Relaxed structures from a DFT study of these cases:
- atomic F on the Ni/Si-terminated NiSi(111) surface; axes b < a < c, 1.3 F atoms/nm²
- subsurface interstitial F under the Ni/Si-terminated NiSi(111) surface; axes b < a < c, 1.3 F atoms/nm²
- inward diffusion of F at the Ni/Si-terminated NiSi(111) surface; axes b < a < c, 1.3 F atoms/nm²
- outward diffusion of F at the Ni/Si-terminated NiSi(111) surface; axes b < a < c, 1.3 F atoms/nm²
- the transition state for diffusion of F into the Ni/Si-terminated NiSi(111) surface; axes b < a < c, 1.3 F atoms/nm²

They can include metastable forms, forms that only their symmetry keeps from distorting, and reference structures, such as a clean host or a free molecule. Many lattices were held, and may come from another functional. Learned potentials proposed many of the starting structures, and made any amorphous part.

A slab (1 F, 36 Ni and 40 Si atoms), relaxed in rev-vdW-DF2 with the first 26 atoms held:
77
Lattice="10.154 0 0 -0.47 7.5943 0 0 0 24.3" pbc="T T F"
Si 8.977 0.833 5.5
Si 3.665 4.63 5.5
Ni 1.128 0.699 5.714
Ni 5.97 4.496 5.714
Si 5.958 2.223 5.849
Si 0.646 6.02 5.849
Si 3.379 1.497 5.925
Si 8.221 5.294 5.925
Ni 8.209 3.022 6.06
Ni 2.897 6.819 6.06
Si 0.36 2.887 6.274
Si 5.202 6.684 6.274
Ni 7.278 0.711 7.01
Ni 1.966 4.508 7.01
Ni 4.285 3.147 7.279
Ni 9.127 6.944 7.279
Si 1.049 0.97 8.015
Si 5.891 4.768 8.015
Ni 3.354 0.836 8.229
Ni 8.196 4.633 8.229
Si 5.605 1.635 8.44
Si 8.184 2.361 8.365
Si 0.293 5.432 8.44
Si 2.872 6.158 8.365
Ni 0.281 3.159 8.575
Ni 5.123 6.956 8.575
Si 2.59 3.019 8.773
Si 7.426 6.818 8.763
Ni 9.504 0.84 9.547
Ni 4.194 4.659 9.557
Ni 6.485 3.298 9.805
Ni 1.184 7.085 9.802
Si 3.248 1.128 10.535
Si 8.083 4.939 10.52
Ni 0.249 4.794 10.711
Ni 5.561 1.012 10.797
Si 7.825 1.788 10.933
Si 0.23 2.506 10.871
Si 5.073 6.328 10.894
Si 2.508 5.583 10.956
Ni 2.471 3.302 11.081
Ni 7.31 7.111 11.068
Si 4.787 3.191 11.34
Si 9.631 6.976 11.349
Ni 1.538 0.992 12.047
Ni 6.394 4.828 12.048
Ni 8.736 3.444 12.27
Ni 3.391 7.258 12.318
Si 0.152 5.018 12.987
Ni 7.737 1.181 13.204
Si 5.424 1.286 13.155
Ni 2.467 4.917 13.23
Si 2.474 2.63 13.376
Si 7.214 6.549 13.385
Si -0.107 1.981 13.52
Si 4.725 5.769 13.523
Ni 4.659 3.496 13.639
Ni 9.552 7.283 13.659
Si 7.009 3.348 13.797
Si 1.748 7.175 13.85
Ni 8.527 5.046 14.385
Ni 3.809 1.265 14.805
Ni 5.626 7.414 14.93
Ni 0.777 5.433 15.13
Si 2.756 4.335 15.513
Si 7.674 1.41 15.606
Ni 10.01 1.446 15.723
Si 9.641 3.609 15.737
Ni 4.887 5.102 15.815
Si 5.141 2.792 15.888
Ni 1.915 0.03 16.015
Ni 7.19 3.665 16.009
Si 7.101 5.975 16.033
Si 9.39 6.806 16.113
Si 3.574 6.922 16.109
Si 1.976 2.23 16.43
F 2.239 2.475 18.034
